Relaxed structures from a DFT study of these cases:
- Cl on S's site with added H near the interface of amorphous HfO2 on monolayer MoS2
- Cl on S's site near the interface of amorphous HfO2 on monolayer MoS2

They can include metastable forms and reference structures, such as a clean host or a free molecule. Learned potentials proposed many of the starting structures, and made any amorphous part.

A periodic cell (ClH9Hf46Mo16O96S31, charge -2), relaxed in HSE06+D3(BJ):
199
Lattice="12.6898 0 0 0 10.9897 0 0 0 19.6023" pbc="T T T"
S 4.234 0.84 1.419
S 7.483 0.871 1.424
S 2.569 3.646 1.413
S 5.851 3.622 1.395
S 5.864 8.991 1.428
S 9.045 3.638 1.509
S 12.172 3.64 1.512
S 1.046 6.408 1.505
S 4.2 6.354 1.458
S 7.463 6.356 1.496
S 10.612 6.401 1.543
S 1.155 0.821 1.598
S 10.642 0.88 1.572
S 9.03 9.127 1.597
S 2.656 9.213 1.572
S 12.191 9.151 1.566
Mo 4.18 2.727 2.832
Mo 5.843 10.851 2.836
Mo 1.084 2.731 3.032
Mo 7.406 2.701 2.976
Mo 2.638 5.441 2.993
Mo 5.828 5.424 2.964
Mo 4.266 8.172 2.996
Mo 7.414 8.161 3.047
Mo 10.606 2.737 3.066
Mo 9.014 5.456 3.053
Mo 12.187 5.467 3.061
Mo 1.073 8.2 3.072
Mo 10.617 8.213 3.099
Mo 9.004 10.981 3.066
Mo 12.197 10.952 3.12
Mo 2.826 0.043 3.177
S 7.28 0.86 4.487
S 5.746 3.543 4.454
S 2.72 3.587 4.514
S 4.254 6.328 4.51
S 5.808 9.141 4.513
S 1.11 0.918 4.616
S 10.587 0.93 4.636
S 8.96 3.616 4.564
S 12.209 3.645 4.586
S 7.38 6.321 4.557
S 1.107 6.35 4.588
S 10.595 6.365 4.613
S 2.702 9.075 4.582
S 8.977 9.124 4.592
S 12.215 9.121 4.624
Cl 4.046 0.615 5.489
H 4.891 9.347 6.612
H 8.986 10.223 6.648
H 11.475 7.508 6.861
H 8.969 3.493 7.086
O 2.515 2.246 7.277
H 6.369 5.643 7.419
O 12.268 7.584 7.4
O 9.281 10.809 7.353
O 12.103 10.795 7.351
Hf 10.847 1.256 7.455
O 4.651 9.591 7.518
O 6.739 6.51 7.625
O 12.174 2.622 7.668
O 1.657 4.829 7.73
O 3.696 6.795 7.691
O 5.41 4.048 7.803
Hf 3.252 0.564 7.896
O 8.935 3.002 7.921
O 2.062 9.813 7.893
O 5.25 1.216 8.148
Hf 3.678 4.908 8.257
O 11.133 5.098 8.395
Hf 0.109 9.36 8.432
Hf 1.215 2.919 8.546
O 7.543 9.181 8.536
Hf 0.189 5.934 8.58
Hf 6.672 2.774 8.652
Hf 3.359 8.357 8.782
Hf 5.987 10.453 8.936
O 1.394 7.616 9.122
O 7.525 0.855 9.248
Hf 7.24 7.266 9.306
O 10.483 0.886 9.388
O 9.162 6.572 9.415
O 10.784 9.007 9.407
Hf 9.148 10.215 9.387
O 1.581 1.142 9.463
O 3.136 3.389 9.618
O 7.523 4.54 9.582
Hf 9.651 4.562 9.596
O 5.323 8.133 9.718
O 3.932 10.546 9.696
O 0.811 4.373 10.128
O 3.665 5.76 10.144
O 12.224 6.663 10.418
O 0.577 9.803 10.381
O 6.003 2.689 10.528
O 11.19 3.379 10.604
O 8.537 8.699 10.837
Hf 10.269 7.522 10.915
O 3.114 8.312 10.927
O 6.194 10.528 10.924
O 8.608 2.824 11.018
O 6.633 6.385 11.14
Hf 0.963 7.971 11.226
O 8.934 0.121 11.299
Hf 1.138 0.625 11.305
Hf 10.324 1.744 11.27
Hf 2.793 4.235 11.375
O 10.279 5.509 11.395
Hf 4.699 6.929 11.426
Hf 7.152 1.251 11.482
Hf 6.885 4.335 11.561
Hf 12.198 4.872 11.689
Hf 4.262 10.175 11.672
O 1.502 5.813 12
O 1.81 2.453 12.105
O 11.711 8.392 12.104
O 12.045 0.912 12.159
O 4.891 4.664 12.204
O 2.343 10.526 12.398
O 5.333 8.684 12.501
Hf 8.302 9.51 12.737
O 4.828 0.74 12.787
O 6.883 2.684 13.046
O 8.234 4.881 13.049
O 9.335 7.611 12.993
O 1.553 8.167 13.087
O 7.361 0.176 13.302
O 9.876 1.933 13.268
O 3.797 6.764 13.311
O 12.374 3.798 13.388
O 10.021 10.026 13.48
O 2.79 4.272 13.617
O 12.244 6.371 13.705
Hf 11.111 8.182 14.041
Hf 11.198 0.576 14.132
Hf 1.812 6.325 14.055
Hf 1.382 2.825 14.15
O 6.077 6.197 14.23
Hf 8.586 3.232 14.295
Hf 5.929 1.103 14.4
Hf 4.641 4.755 14.44
Hf 8.128 6.507 14.399
Hf 5.125 8.014 14.396
O 7.269 8.54 14.406
Hf 1.692 9.701 14.391
O 12.337 9.846 14.466
O 1.788 0.77 14.624
O 3.607 9.297 14.875
O 4.79 2.726 15.047
O 10.073 6.425 15.148
Hf 11.619 5.016 15.229
O 12.508 1.954 15.325
O 0.983 4.781 15.345
O 1.359 7.784 15.412
O 7.539 2.03 15.534
O 10.255 3.492 15.451
O 7.906 4.768 15.513
O 3.416 5.974 15.567
O 5.749 10.482 15.587
O 10.228 0.764 15.79
O 10.072 8.943 15.852
O 2.312 2.824 16.093
O 5.307 8.036 16.414
O 12.047 6.709 16.525
O 7.925 7.175 16.477
O 5.348 4.708 16.56
Hf 7.13 9.133 16.615
O 1.692 9.909 16.632
Hf 1.341 0.947 16.702
Hf 3.944 9.736 16.875
Hf 11.289 2.296 17.032
Hf 4.299 2.699 17.049
Hf 10.235 7.358 17.127
O 8.147 10.762 17.09
O 3.399 0.761 17.233
O 11.9 4.267 17.174
Hf 1.29 4.199 17.318
Hf 7.274 5.292 17.331
Hf 0.879 7.945 17.295
Hf 10.321 10.416 17.341
O 12.128 0.345 17.374
Hf 7.787 1.767 17.506
Hf 3.848 6.192 17.518
O 3.094 8.134 17.793
O 5.837 1.779 17.859
O 1.688 6.135 17.879
O 11.67 8.705 17.926
O 0.621 2.409 17.989
O 3.313 4.204 18.036
O 7.876 3.644 18.101
O 5.699 9.781 18.108
O 9.802 1.492 18.153
O 9.235 5.861 18.186
O 9.026 8.779 18.22
O 5.749 6.282 18.481
H 5.845 10.652 18.499
H 9.607 5.146 18.706
H 8.946 8.757 19.189
H 5.913 6.832 19.253

A periodic cell (H9Hf46Mo16O96S32, net moment 1 μB), relaxed in r2SCAN+rVV10:
199
Lattice="12.6898 0 0 0 10.9897 0 0 0 19.6023" pbc="T T T"
S 1.408 1.436 1.537
S 4.555 1.446 1.545
S 7.725 1.437 1.499
S 10.932 1.441 1.536
S 6.141 4.178 1.522
S 9.345 4.158 1.513
S 12.523 4.163 1.522
S 1.415 6.924 1.513
S 7.729 6.926 1.489
S 10.93 6.904 1.473
S 3.001 9.696 1.523
S 6.145 9.697 1.537
S 9.34 9.7 1.497
S 12.537 9.685 1.478
S 2.983 4.18 1.563
S 4.546 6.953 1.554
Mo 9.326 6.008 3.034
Mo 10.947 8.748 3.01
Mo 7.735 8.757 3.043
Mo 2.976 0.522 3.1
Mo 6.156 0.525 3.085
Mo 9.313 0.528 3.056
Mo 12.511 0.497 3.073
Mo 1.401 3.259 3.108
Mo 4.572 3.275 3.102
Mo 7.742 3.269 3.057
Mo 10.923 3.275 3.088
Mo 2.985 6.015 3.099
Mo 6.155 6.018 3.066
Mo 12.512 6.007 3.056
Mo 1.41 8.758 3.057
Mo 4.574 8.777 3.094
S 9.35 9.643 4.547
S 1.372 1.413 4.636
S 4.575 1.436 4.649
S 7.741 1.448 4.624
S 10.89 1.418 4.631
S 6.178 4.198 4.625
S 9.323 4.197 4.617
S 12.502 4.202 4.638
S 1.394 6.934 4.629
S 4.587 6.937 4.637
S 7.756 6.935 4.595
S 10.903 6.929 4.568
S 12.511 9.64 4.586
S 2.977 9.67 4.641
S 6.18 9.678 4.64
S 2.997 4.189 4.669
H 8.989 10.127 6.637
H 11.311 7.341 6.865
H 4.99 1.3 7.086
H 9.019 3.426 7.138
O 2.499 1.96 7.266
H 6.296 5.441 7.324
O 11.899 10.629 7.293
O 9.132 10.77 7.345
O 12.071 2.555 7.377
O 12.124 7.444 7.378
Hf 10.733 1.166 7.492
O 6.706 6.295 7.532
O 1.606 4.715 7.625
O 3.657 6.565 7.604
O 5.369 3.819 7.78
O 8.928 2.851 7.92
O 1.832 9.661 7.928
O 4.246 9.781 7.866
O 5.217 1.101 8.014
Hf 2.885 0.362 8.33
Hf 3.619 4.678 8.252
O 11.018 4.942 8.348
Hf 1.053 2.831 8.359
Hf 12.576 9.208 8.417
O 7.546 8.934 8.467
Hf 0.103 5.771 8.567
Hf 3.238 8.134 8.632
Hf 6.737 2.684 8.672
Hf 5.972 10.124 8.807
O 1.299 7.436 9.073
O 7.418 0.656 9.201
O 1.012 1.042 9.28
Hf 7.197 6.977 9.261
O 10.419 0.718 9.405
O 9.128 6.429 9.41
O 10.677 8.843 9.412
Hf 9.074 10.052 9.381
O 2.973 3.188 9.579
Hf 9.617 4.402 9.617
O 7.461 4.466 9.554
O 5.292 8.045 9.551
O 0.589 4.216 9.932
O 3.694 5.547 10.126
O 3.143 0.156 10.306
O 0.444 9.65 10.35
O 12.157 6.524 10.425
O 5.928 2.544 10.463
O 11.096 3.186 10.598
O 5.738 10.553 10.716
O 3.051 8.263 10.762
O 8.418 8.525 10.84
O 8.506 2.631 10.912
Hf 10.192 7.345 10.952
O 6.492 6.214 11.113
Hf 1.124 0.489 11.206
Hf 0.869 7.879 11.182
Hf 10.269 1.551 11.289
Hf 4.604 6.938 11.313
O 8.821 10.928 11.28
Hf 7.041 1.044 11.396
Hf 2.891 3.999 11.425
O 10.236 5.333 11.396
Hf 6.809 4.152 11.57
Hf 12.177 4.668 11.652
Hf 4.012 10.163 11.848
O 1.488 5.472 11.947
O 1.761 2.285 12.075
O 11.632 8.242 12.123
O 12.005 0.734 12.164
O 4.849 4.263 12.255
O 5.232 8.595 12.468
O 2.059 10.243 12.489
Hf 8.233 9.287 12.752
O 4.556 0.629 12.988
O 6.845 2.43 13
O 8.18 4.666 13.016
O 9.266 7.388 12.984
O 1.499 7.889 13.041
O 3.742 6.554 13.146
O 7.109 10.873 13.157
O 9.777 1.697 13.264
O 12.301 3.571 13.364
O 9.934 9.83 13.493
O 12.183 6.144 13.646
O 2.755 4.03 13.659
Hf 1.77 6.076 13.998
Hf 11.152 0.36 14.128
Hf 1.314 2.589 14.14
Hf 11.043 7.94 14.062
O 6.008 5.954 14.175
Hf 8.521 3.013 14.281
Hf 5.027 7.762 14.334
Hf 5.882 0.88 14.441
Hf 4.616 4.478 14.443
Hf 8.045 6.283 14.388
O 7.179 8.313 14.386
Hf 1.585 9.451 14.391
O 12.235 9.598 14.531
O 1.704 0.538 14.657
O 3.543 9.096 14.825
O 4.763 2.496 15.103
O 9.988 6.165 15.125
Hf 11.554 4.776 15.177
O 12.43 1.752 15.331
O 0.924 4.561 15.322
O 10.175 3.262 15.443
O 1.336 7.534 15.382
O 7.503 1.78 15.518
O 7.795 4.525 15.493
O 3.411 5.822 15.474
O 5.691 10.286 15.639
O 10.161 0.533 15.793
O 9.922 8.704 15.858
O 2.247 2.593 16.098
O 11.974 6.543 16.415
O 5.232 7.792 16.357
O 7.842 6.922 16.457
O 5.273 4.5 16.567
Hf 7.071 8.882 16.601
O 1.624 9.673 16.636
Hf 1.265 0.717 16.71
Hf 3.883 9.511 16.844
Hf 11.21 2.081 17.032
Hf 4.219 2.46 17.079
Hf 10.155 7.111 17.107
O 8.064 10.526 17.123
O 11.816 4.079 17.151
O 3.33 0.527 17.276
Hf 1.21 3.982 17.295
Hf 7.194 5.062 17.322
Hf 0.806 7.728 17.257
O 12.056 0.115 17.383
Hf 3.789 5.988 17.448
Hf 10.242 10.183 17.35
Hf 7.731 1.543 17.499
O 1.611 5.922 17.842
O 3.047 7.913 17.786
O 5.785 1.567 17.887
O 11.581 8.468 17.923
O 0.526 2.204 17.997
O 3.236 3.996 18.032
O 7.831 3.425 18.111
O 5.635 9.437 18.127
O 9.734 1.254 18.175
O 9.15 5.655 18.209
O 8.914 8.511 18.226
O 5.661 6.057 18.492
H 5.822 10.281 18.563
H 9.519 4.905 18.691
H 5.811 6.742 19.155
H 8.786 8.367 19.171

A periodic cell (H9Hf46Mo16O96S32, net moment 1 μB), relaxed in r2SCAN+rVV10:
199
Lattice="12.6898 0 0 0 10.9897 0 0 0 19.6023" pbc="T T T"
S 12.499 9.73 1.445
S 1.373 1.48 1.502
S 4.54 1.493 1.499
S 7.703 1.483 1.481
S 10.897 1.491 1.513
S 2.961 4.234 1.519
S 6.123 4.223 1.498
S 9.315 4.204 1.501
S 12.483 4.215 1.488
S 1.383 6.973 1.477
S 4.526 6.998 1.521
S 7.704 6.97 1.472
S 10.894 6.951 1.453
S 2.978 9.734 1.479
S 6.125 9.744 1.513
S 9.311 9.75 1.476
Mo 12.465 0.533 3.043
Mo 2.966 0.563 3.045
Mo 9.289 0.574 3.039
Mo 7.714 3.316 3.042
Mo 6.127 6.063 3.043
Mo 9.295 6.052 3.02
Mo 12.484 6.055 3.027
Mo 1.382 8.807 3.019
Mo 7.709 8.804 3.023
Mo 10.917 8.796 2.988
Mo 6.126 0.572 3.058
Mo 1.375 3.325 3.058
Mo 4.545 3.318 3.063
Mo 10.896 3.32 3.068
Mo 2.957 6.065 3.061
Mo 4.548 8.822 3.061
S 10.879 6.976 4.548
S 9.322 9.689 4.529
S 1.352 1.463 4.559
S 4.543 1.482 4.614
S 7.71 1.49 4.606
S 10.865 1.465 4.614
S 2.969 4.241 4.625
S 6.14 4.24 4.602
S 9.297 4.241 4.602
S 12.482 4.249 4.608
S 1.37 6.985 4.593
S 4.554 6.984 4.608
S 7.722 6.981 4.579
S 2.951 9.722 4.601
S 6.148 9.724 4.613
S 12.486 9.682 4.558
H 2.194 1.972 6.329
H 9.006 10.099 6.657
H 11.368 7.447 6.808
H 9.003 3.396 7.143
O 2.502 2.115 7.245
O 12.168 7.516 7.348
O 11.905 10.667 7.269
O 12.086 2.545 7.407
H 6.28 5.413 7.388
O 9.15 10.752 7.354
Hf 10.705 1.186 7.511
O 6.689 6.279 7.553
O 3.612 6.591 7.639
O 1.55 4.719 7.657
O 5.301 3.839 7.797
O 8.949 2.803 7.914
O 4.284 9.788 7.874
O 1.905 9.785 7.998
O 5.138 1.069 8.289
Hf 3.572 4.702 8.264
Hf 3.109 0.475 8.407
O 11.03 4.96 8.366
Hf 12.642 9.288 8.406
Hf 0.945 2.899 8.537
O 7.557 8.948 8.489
Hf 0.079 5.85 8.561
Hf 6.587 2.575 8.66
Hf 3.243 8.191 8.654
Hf 5.982 10.183 8.866
O 1.283 7.513 9.074
O 7.485 0.651 9.243
O 1.088 1.077 9.309
Hf 7.196 7.009 9.257
O 10.454 0.714 9.421
O 9.11 6.4 9.425
O 10.709 8.831 9.409
Hf 9.101 10.039 9.397
O 2.948 3.132 9.569
O 7.468 4.374 9.557
Hf 9.603 4.372 9.621
O 5.285 8.047 9.578
O 0.58 4.282 9.967
O 3.686 5.499 10.155
O 3.184 0.133 10.356
O 0.428 9.693 10.365
O 5.947 2.511 10.526
O 12.181 6.539 10.451
O 11.14 3.171 10.593
O 3.052 8.248 10.778
O 5.792 10.54 10.799
Hf 10.204 7.333 10.946
O 8.442 8.516 10.851
O 8.565 2.631 11.004
O 6.498 6.192 11.093
Hf 1.16 0.474 11.226
Hf 0.862 7.927 11.191
Hf 10.313 1.542 11.318
Hf 4.612 6.92 11.306
O 8.878 10.909 11.308
Hf 7.109 1.041 11.434
O 10.242 5.319 11.39
Hf 2.934 3.96 11.46
Hf 6.844 4.136 11.563
Hf 12.178 4.678 11.699
Hf 4.054 10.136 11.902
O 1.512 5.395 11.991
O 1.789 2.265 12.093
O 11.631 8.248 12.137
O 12.046 0.727 12.2
O 4.877 4.233 12.273
O 5.255 8.553 12.488
O 2.07 10.195 12.496
Hf 8.254 9.266 12.768
O 6.859 2.409 13.041
O 8.204 4.647 13.033
O 9.28 7.366 12.992
O 1.494 7.85 13.049
O 4.537 0.583 13.077
O 3.752 6.527 13.141
O 7.14 10.856 13.187
O 9.81 1.667 13.297
O 12.304 3.536 13.382
O 9.949 9.804 13.528
O 12.178 6.106 13.628
O 2.797 3.983 13.684
Hf 1.804 6.044 14.004
Hf 11.055 7.916 14.073
Hf 11.177 0.329 14.151
Hf 1.329 2.561 14.155
O 6.03 5.919 14.18
Hf 8.542 2.99 14.294
Hf 5.037 7.711 14.346
Hf 8.063 6.257 14.397
O 7.193 8.286 14.399
Hf 1.603 9.416 14.402
Hf 5.914 0.854 14.473
Hf 4.654 4.432 14.458
O 12.254 9.561 14.555
O 1.71 0.507 14.666
O 3.568 9.072 14.828
O 4.796 2.467 15.138
O 10.004 6.139 15.136
Hf 11.572 4.75 15.185
O 0.947 4.535 15.323
O 12.449 1.728 15.354
O 1.371 7.501 15.389
O 7.536 1.759 15.548
O 10.194 3.241 15.469
O 7.813 4.499 15.508
O 3.454 5.803 15.472
O 5.716 10.265 15.674
O 10.187 0.506 15.819
O 9.932 8.681 15.878
O 2.266 2.562 16.108
O 11.997 6.53 16.4
O 5.253 7.764 16.365
O 7.86 6.896 16.471
O 5.297 4.476 16.59
Hf 7.096 8.856 16.607
O 1.647 9.644 16.643
Hf 1.282 0.688 16.722
Hf 3.909 9.484 16.85
Hf 11.231 2.06 17.05
Hf 4.239 2.427 17.103
Hf 10.179 7.084 17.114
O 11.841 4.063 17.163
O 8.086 10.499 17.155
O 3.348 0.498 17.293
Hf 1.233 3.956 17.299
Hf 7.214 5.038 17.335
Hf 0.831 7.703 17.261
O 12.08 0.09 17.408
Hf 10.263 10.157 17.372
Hf 7.753 1.519 17.526
Hf 3.815 5.964 17.452
O 1.634 5.896 17.844
O 3.071 7.887 17.794
O 5.805 1.541 17.914
O 11.609 8.437 17.934
O 0.547 2.184 18.01
O 3.257 3.972 18.04
O 7.848 3.404 18.135
O 5.659 9.388 18.142
O 9.757 1.233 18.197
O 9.175 5.63 18.216
O 8.944 8.478 18.244
O 5.682 6.051 18.501
H 5.852 10.229 18.583
H 9.545 4.872 18.687
H 5.838 6.789 19.104
H 8.807 8.303 19.182

A periodic cell (H9Hf46Mo16O96S32, charge +1), relaxed in r2SCAN+rVV10:
199
Lattice="12.6898 0 0 0 10.9897 0 0 0 19.6023" pbc="T T T"
S 1.369 1.401 1.539
S 4.517 1.408 1.543
S 7.689 1.403 1.505
S 10.894 1.409 1.536
S 6.102 4.144 1.522
S 9.307 4.129 1.514
S 12.484 4.132 1.525
S 1.378 6.889 1.517
S 7.691 6.893 1.493
S 10.892 6.877 1.476
S 2.963 9.658 1.528
S 6.105 9.658 1.546
S 9.3 9.669 1.505
S 12.495 9.653 1.485
S 2.943 4.142 1.565
S 4.509 6.913 1.556
Mo 9.29 5.981 3.039
Mo 10.902 8.718 3.021
Mo 2.942 0.486 3.106
Mo 6.115 0.493 3.092
Mo 9.285 0.496 3.065
Mo 12.47 0.471 3.082
Mo 1.361 3.225 3.114
Mo 4.535 3.233 3.107
Mo 7.705 3.236 3.062
Mo 10.889 3.239 3.092
Mo 2.947 5.98 3.106
Mo 6.119 5.983 3.072
Mo 12.474 5.977 3.063
Mo 1.372 8.723 3.064
Mo 4.534 8.736 3.104
Mo 7.701 8.723 3.053
S 7.703 1.414 4.633
S 10.859 1.391 4.643
S 6.138 4.16 4.634
S 9.287 4.167 4.622
S 12.463 4.17 4.647
S 1.356 6.899 4.641
S 4.549 6.896 4.65
S 7.717 6.9 4.609
S 10.866 6.896 4.582
S 9.309 9.612 4.56
S 12.471 9.611 4.598
S 1.337 1.38 4.65
S 4.534 1.4 4.664
S 2.957 4.151 4.676
S 2.937 9.634 4.652
S 6.139 9.643 4.651
H 9.023 10.144 6.599
H 11.256 7.452 6.931
H 9.086 3.378 7.131
O 2.47 2.035 7.223
O 12.071 2.59 7.343
O 11.921 10.646 7.29
O 9.189 10.768 7.32
H 6.235 5.453 7.352
O 12.115 7.511 7.37
O 6.665 6.305 7.528
Hf 10.778 1.188 7.559
O 1.539 4.764 7.605
O 3.595 6.639 7.572
O 5.239 3.897 7.739
O 4.257 9.754 7.746
O 8.996 2.806 7.914
H 8.036 0.595 7.98
O 1.871 9.738 7.959
Hf 3.523 4.772 8.242
Hf 3.051 0.484 8.277
O 5.081 1.068 8.283
O 10.955 4.982 8.302
Hf 1.041 2.844 8.36
Hf 12.65 9.26 8.437
Hf 0.037 5.803 8.545
O 7.562 8.963 8.451
Hf 3.21 8.202 8.629
Hf 6.434 2.646 8.659
O 7.489 0.686 8.81
Hf 5.914 10.141 8.758
O 1.264 7.47 9.066
Hf 7.171 7.025 9.238
O 1.018 1.089 9.302
O 10.411 0.656 9.444
O 9.074 6.416 9.418
O 10.697 8.803 9.43
Hf 9.111 9.962 9.429
O 7.414 4.383 9.538
O 5.272 8.107 9.538
O 2.936 3.239 9.573
Hf 9.56 4.386 9.556
O 0.52 4.229 9.9
O 3.653 5.605 10.12
O 3.166 0.161 10.273
O 12.125 6.506 10.424
O 0.458 9.665 10.396
O 5.873 2.522 10.531
O 11.017 3.158 10.551
O 5.881 10.583 10.675
O 3.046 8.302 10.761
O 8.431 8.514 10.851
O 8.419 2.595 11.042
Hf 10.175 7.302 10.975
O 6.475 6.235 11.069
Hf 1.144 0.509 11.203
Hf 0.846 7.857 11.18
O 8.687 10.949 11.234
Hf 10.204 1.542 11.306
Hf 4.587 6.978 11.304
Hf 2.892 4.034 11.427
O 10.201 5.297 11.377
Hf 6.948 1.103 11.616
Hf 6.813 4.188 11.56
Hf 12.144 4.644 11.615
Hf 4.074 10.217 11.792
O 1.465 5.494 11.93
O 1.77 2.318 12.08
O 11.62 8.231 12.114
O 12.002 0.768 12.157
O 4.839 4.317 12.239
O 5.255 8.633 12.46
O 2.175 10.335 12.52
O 4.837 0.698 12.835
Hf 8.229 9.313 12.767
O 8.177 4.708 13.024
O 9.259 7.411 12.998
O 1.492 7.946 13.025
O 6.788 2.535 13.123
O 3.728 6.608 13.132
O 9.768 1.71 13.288
O 7.244 10.947 13.338
O 12.29 3.594 13.357
O 9.955 9.856 13.447
O 12.187 6.177 13.646
O 2.757 4.068 13.656
Hf 1.764 6.113 13.984
Hf 11.165 0.386 14.122
Hf 1.311 2.628 14.14
Hf 11.055 7.965 14.061
O 5.999 5.977 14.175
Hf 8.527 3.059 14.296
Hf 5.018 7.786 14.33
Hf 4.622 4.485 14.437
Hf 8.036 6.313 14.396
O 7.167 8.343 14.395
Hf 1.611 9.498 14.378
Hf 5.903 0.926 14.54
O 12.25 9.623 14.524
O 1.714 0.585 14.667
O 3.561 9.147 14.834
O 4.713 2.497 15.121
O 9.98 6.188 15.127
Hf 11.556 4.812 15.165
O 12.43 1.784 15.334
O 0.925 4.596 15.314
O 1.373 7.571 15.37
O 10.181 3.295 15.454
O 7.798 4.559 15.512
O 3.424 5.844 15.459
O 7.506 1.835 15.566
O 5.674 10.324 15.695
O 10.167 0.557 15.791
O 9.906 8.741 15.85
O 2.238 2.633 16.114
O 11.975 6.609 16.37
O 5.227 7.817 16.356
O 7.835 6.952 16.469
O 5.273 4.507 16.578
Hf 7.073 8.91 16.608
O 1.628 9.709 16.63
Hf 1.26 0.754 16.717
Hf 3.882 9.546 16.857
Hf 11.209 2.121 17.028
Hf 4.201 2.499 17.108
Hf 10.153 7.142 17.093
O 8.057 10.564 17.146
O 11.812 4.132 17.15
Hf 0.805 7.772 17.234
O 3.317 0.562 17.306
Hf 1.201 4.024 17.292
Hf 7.185 5.093 17.332
Hf 10.24 10.217 17.339
O 12.056 0.15 17.393
Hf 3.784 6.028 17.432
Hf 7.727 1.582 17.541
O 1.6 5.967 17.828
O 3.048 7.947 17.798
O 5.773 1.601 17.909
O 11.575 8.496 17.92
O 0.513 2.249 18.005
O 3.226 4.046 18.05
O 9.737 1.299 18.184
O 7.813 3.467 18.157
O 9.157 5.687 18.212
O 8.909 8.537 18.221
O 5.641 9.433 18.153
O 5.652 6.111 18.497
H 9.538 4.912 18.642
H 5.838 10.281 18.578
H 5.811 6.905 19.022
H 8.785 8.374 19.162
